Relaxed structures from a DFT study of C2 adsorbed on Al/Ir-terminated IrAl(110)

They can include metastable forms and reference structures, such as a clean host or a free molecule. Learned potentials proposed many of the starting structures, and made any amorphous part.

A slab (Al32C2Ir32), relaxed in rev-vdW-DF2 with the first 32 atoms held:
66
Lattice="10.4141 0 0 -3.4714 9.8185 0 0 0 20" pbc="T T F"
Ir 0.868 1.227 6
Al 3.471 1.227 6
Ir 6.075 1.227 6
Al 8.678 1.227 6
Al 0 3.682 6
Ir 2.603 3.682 6
Al 5.207 3.682 6
Ir 7.81 3.682 6
Ir -0.868 6.136 6
Al 1.736 6.136 6
Ir 4.339 6.136 6
Al 6.943 6.136 6
Al -1.736 8.591 6
Ir 0.868 8.591 6
Al 3.471 8.591 6
Ir 6.075 8.591 6
Al 0 0 8.126
Ir 2.603 0 8.126
Al 5.207 0 8.126
Ir 7.81 0 8.126
Ir -0.868 2.455 8.126
Al 1.736 2.455 8.126
Ir 4.339 2.455 8.126
Al 6.943 2.455 8.126
Al -1.736 4.909 8.126
Ir 0.868 4.909 8.126
Al 3.471 4.909 8.126
Ir 6.075 4.909 8.126
Ir -2.603 7.364 8.126
Al 0 7.364 8.126
Ir 2.603 7.364 8.126
Al 5.207 7.364 8.126
Ir 0.841 1.246 10.222
Ir 6.075 1.228 10.192
Ir 2.604 3.682 10.202
Ir 7.811 3.682 10.229
Ir -0.868 6.136 10.192
Ir 4.366 6.117 10.221
Ir 0.868 8.591 10.199
Ir 6.075 8.591 10.202
Al 3.458 1.219 10.257
Al 8.681 1.224 10.291
Al 0.004 3.68 10.291
Al 5.203 3.684 10.292
Al 1.749 6.144 10.257
Al 6.94 6.14 10.292
Al -1.732 8.606 10.257
Al 3.468 8.576 10.257
Ir 2.605 -0.001 12.275
Ir 4.3 2.415 12.266
Ir 0.908 4.949 12.266
Ir -2.579 7.415 12.266
Ir 2.603 7.364 12.275
Ir 4.316 9.768 12.266
Al 6.833 2.3 12.437
Ir -0.802 2.408 12.362
Ir 6.008 4.957 12.363
Al -1.626 5.064 12.438
Al 1.748 2.454 12.528
Al 3.459 4.91 12.528
Al 5.203 7.375 12.527
Al -3.467 9.808 12.528
Al 0.028 7.403 12.566
Al 1.708 9.779 12.566
C 8.339 3.309 13.632
C 7.281 4.057 13.633

A slab (Al32C2Ir32), relaxed in rev-vdW-DF2 with the first 32 atoms held:
66
Lattice="10.4141 0 0 -3.4714 9.8185 0 0 0 20" pbc="T T F"
Ir 0.868 1.227 6
Al 3.471 1.227 6
Ir 6.075 1.227 6
Al 8.678 1.227 6
Al 0 3.682 6
Ir 2.603 3.682 6
Al 5.207 3.682 6
Ir 7.81 3.682 6
Ir -0.868 6.136 6
Al 1.736 6.136 6
Ir 4.339 6.136 6
Al 6.943 6.136 6
Al -1.736 8.591 6
Ir 0.868 8.591 6
Al 3.471 8.591 6
Ir 6.075 8.591 6
Al 0 0 8.126
Ir 2.603 0 8.126
Al 5.207 0 8.126
Ir 7.81 0 8.126
Ir -0.868 2.455 8.126
Al 1.736 2.455 8.126
Ir 4.339 2.455 8.126
Al 6.943 2.455 8.126
Al -1.736 4.909 8.126
Ir 0.868 4.909 8.126
Al 3.471 4.909 8.126
Ir 6.075 4.909 8.126
Ir -2.603 7.364 8.126
Al 0 7.364 8.126
Ir 2.603 7.364 8.126
Al 5.207 7.364 8.126
Ir 0.874 1.222 10.218
Al 3.475 1.233 10.234
Ir 6.074 1.234 10.197
Ir 2.61 3.684 10.197
Ir 7.804 3.68 10.197
Ir -0.874 6.141 10.218
Ir 4.34 6.13 10.197
Al 6.939 6.131 10.234
Ir 0.861 8.596 10.218
Ir 6.082 8.587 10.218
Al 8.685 1.223 10.284
Al 0 3.682 10.253
Al 5.207 3.682 10.271
Al 1.729 6.141 10.284
Al -1.736 8.591 10.269
Al 3.471 8.591 10.253
Ir 4.314 2.419 12.258
Ir -0.869 2.486 12.276
Ir 0.869 4.877 12.276
Ir 6.1 4.945 12.258
Ir -2.592 7.38 12.309
Ir 2.634 7.373 12.276
Ir -0.88 9.803 12.309
Ir 4.309 9.809 12.276
Al 1.709 2.435 12.511
Al 6.935 2.46 12.47
Al -1.709 4.928 12.51
Al 3.479 4.904 12.47
Al 5.216 7.395 12.51
Al 1.727 9.787 12.51
Al 10.236 0.126 12.827
Al 0.178 7.238 12.826
C -1.189 8.205 13.848
C -2.282 8.977 13.85
